Relaxed structures: Mg(OH)2 on BiITe

In the stack, the two sheets are strained by up to about 3% to share a cell.

The stack (Bi7H26I7Mg13O26Te7), relaxed in r2SCAN+rVV10:
86
Lattice="11.3856 0 0 -5.6928 9.8602 0 0 0 24.4179" pbc="T T F"
I 4.88 0.939 6.974
I 0.814 2.347 6.975
I 8.133 3.756 6.975
I 4.066 5.165 6.974
I 0 6.574 6.976
I -4.067 7.982 6.975
I 3.253 9.391 6.975
Bi -0.001 0 9.079
Bi 7.319 1.408 9.078
Bi 3.253 2.817 9.079
Bi -0.813 4.222 9.072
Bi 6.503 5.634 9.076
Bi 2.443 7.043 9.076
Bi -1.627 8.455 9.072
Te 2.441 0.467 10.82
Te 9.757 1.882 10.82
Te 5.695 3.288 10.823
Te 1.62 4.697 10.813
Te -2.436 6.105 10.8
Te 4.882 7.512 10.823
Te 0.811 8.915 10.813
H 9.946 0.672 13.441
H 1.62 1.437 13.441
H 4.685 2.19 13.437
H 7.756 2.951 13.43
H -0.566 3.711 13.434
H 2.505 4.466 13.447
H 5.564 5.226 13.43
H 0.31 6.742 13.432
H 3.371 7.501 13.433
H 6.443 8.263 13.431
H -1.879 9.019 13.43
H 1.188 9.782 13.442
H -2.756 5.983 13.45
O 9.94 0.675 14.401
O 1.618 1.432 14.402
O 4.689 2.186 14.398
O 7.753 2.953 14.391
O -0.567 3.717 14.395
O 2.507 4.466 14.407
O 5.566 5.228 14.391
O -2.758 5.983 14.41
O 0.313 6.747 14.394
O 3.375 7.501 14.394
O 6.443 8.262 14.392
O -1.881 9.015 14.39
O 1.188 9.78 14.403
Mg 0.297 0.168 15.431
Mg 3.368 0.917 15.43
Mg 6.446 1.689 15.421
Mg 9.499 2.458 15.43
Mg 1.186 3.204 15.43
Mg 4.261 3.955 15.431
Mg 7.31 4.719 15.416
Mg -1.001 5.493 15.431
Mg 2.076 6.236 15.431
Mg 5.129 7.003 15.411
Mg -3.188 7.751 15.416
Mg -0.133 8.517 15.42
Mg 2.938 9.264 15.422
O 5.125 0.424 16.449
O 8.194 1.183 16.449
O 6.007 3.455 16.449
O 6.877 6.491 16.447
O 1.623 8.005 16.448
O -3.635 9.52 16.449
O -0.129 1.941 16.452
O 2.938 2.695 16.453
O -2.319 4.219 16.451
O 0.748 4.976 16.451
O 3.82 5.731 16.451
O -1.44 7.254 16.452
O 4.687 8.764 16.45
H 5.127 0.422 17.409
H 8.192 1.181 17.41
H -0.129 1.94 17.412
H 2.937 2.697 17.414
H 6.004 3.456 17.409
H -2.319 4.215 17.411
H 0.748 4.974 17.411
H 3.815 5.734 17.411
H 6.877 6.491 17.407
H -1.441 7.251 17.412
H 1.623 8.008 17.408
H 4.688 8.764 17.41
H -3.631 9.523 17.409
